Relaxed crystal structures

TlY2F7 (Cmmm), relaxed in r2SCAN0:
{"group": "Cmmm", "cell": {"a": 6.983, "b": 11.28, "c": 4.335}, "sites": [["Tl", "2a", 0, 0, 0], ["Y", "4j", 0, 0.307, 0.5], ["F", "2c", 0.5, 0, 0.5], ["F", "4i", 0, 0.2932, 0], ["F", "8q", 0.1891, 0.1454, 0.5]]}

TlCdZrF7 (Cmcm), relaxed in r2SCAN0:
{"group": "Cmcm", "cell": {"a": 6.806, "b": 11.065, "c": 8.474}, "sites": [["Tl", "4a", 0, 0, 0], ["Cd", "4c", 0, 0.3084, 0.25], ["Zr", "4c", 0, 0.6928, 0.25], ["F", "4c", 0, 0.5097, 0.25], ["F", "8f", 0, 0.2971, -0.0131], ["F", "8g", 0.2049, 0.142, 0.25], ["F", "8g", 0.3229, 0.3481, 0.25]]}

TlCaHfF7 (Cmcm), relaxed in r2SCAN0:
{"group": "Cmcm", "cell": {"a": 6.856, "b": 11.094, "c": 8.489}, "sites": [["Tl", "4a", 0, 0, 0], ["Ca", "4c", 0, 0.3103, 0.25], ["Hf", "4c", 0, 0.6949, 0.25], ["F", "4c", 0, 0.5128, 0.25], ["F", "8f", 0, 0.2961, -0.0144], ["F", "8g", 0.2083, 0.1439, 0.25], ["F", "8g", 0.3252, 0.3488, 0.25]]}

TlB2F7 (C2), relaxed in r2SCAN0:
{"group": "C2", "cell": {"a": 7.851, "b": 7.138, "c": 5.253, "beta": 85.59}, "sites": [["Tl", "2a", 0, 0, 0], ["B", "4c", 0.6356, 0.0028, 0.6507], ["F", "2b", 0, 0.6002, 0.5], ["F", "4c", 0.774, -0.0225, 0.4834], ["F", "4c", 0.6657, 0.1266, 0.8396], ["F", "4c", 0.5633, 0.841, 0.7389]]}

TlB2F7 (Pa-3), relaxed in r2SCAN0:
{"group": "Pa-3", "cell": {"a": 8.432}, "sites": [["Tl", "4a", 0, 0, 0], ["B", "8c", 0.3945, 0.3945, 0.3945], ["F", "4b", 0.5, 0.5, 0.5], ["F", "24d", 0.3062, 0.3081, 0.4974]]}

TlB2F7 (P-6m2), relaxed in r2SCAN0:
{"group": "P-6m2", "cell": {"a": 5.358, "c": 6.859}, "sites": [["Tl", "1d", "1/3", "2/3", 0.5], ["B", "2g", 0, 0, 0.2235], ["F", "1a", 0, 0, 0], ["F", "6n", 0.8592, 0.1408, 0.2762]]}

TlB2F7 (R-3m), relaxed in r2SCAN0:
{"group": "R-3m", "cell": {"a": 7.346, "c": 9.814}, "sites": [["Tl", "3a", 0, 0, 0], ["B", "6c", 0, 0, 0.6561], ["F", "3b", 0, 0, 0.5], ["F", "18h", 0.1026, 0.2052, 0.6937]]}

TlBeSiF7 (P3m1), relaxed in r2SCAN0:
{"group": "P3m1", "cell": {"a": 4.993, "c": 6.848}, "sites": [["Tl", "1c", "2/3", "1/3", 0.466], ["Si", "1a", 0, 0, -0.0976], ["Be", "1b", "1/3", "2/3", 0.1376], ["F", "1b", "1/3", "2/3", 0.3525], ["F", "3d", 0.1592, 0.8408, 0.0628], ["F", "3d", 0.8414, 0.1586, 0.7782]]}

RbBeSiF7 (P3m1), relaxed in r2SCAN0:
{"group": "P3m1", "cell": {"a": 5, "c": 6.923}, "sites": [["Rb", "1c", "2/3", "1/3", 0.466], ["Si", "1a", 0, 0, -0.0898], ["Be", "1b", "1/3", "2/3", 0.1425], ["F", "1b", "1/3", "2/3", 0.3556], ["F", "3d", 0.1589, 0.8411, 0.0729], ["F", "3d", 0.8414, 0.1586, 0.7906]]}
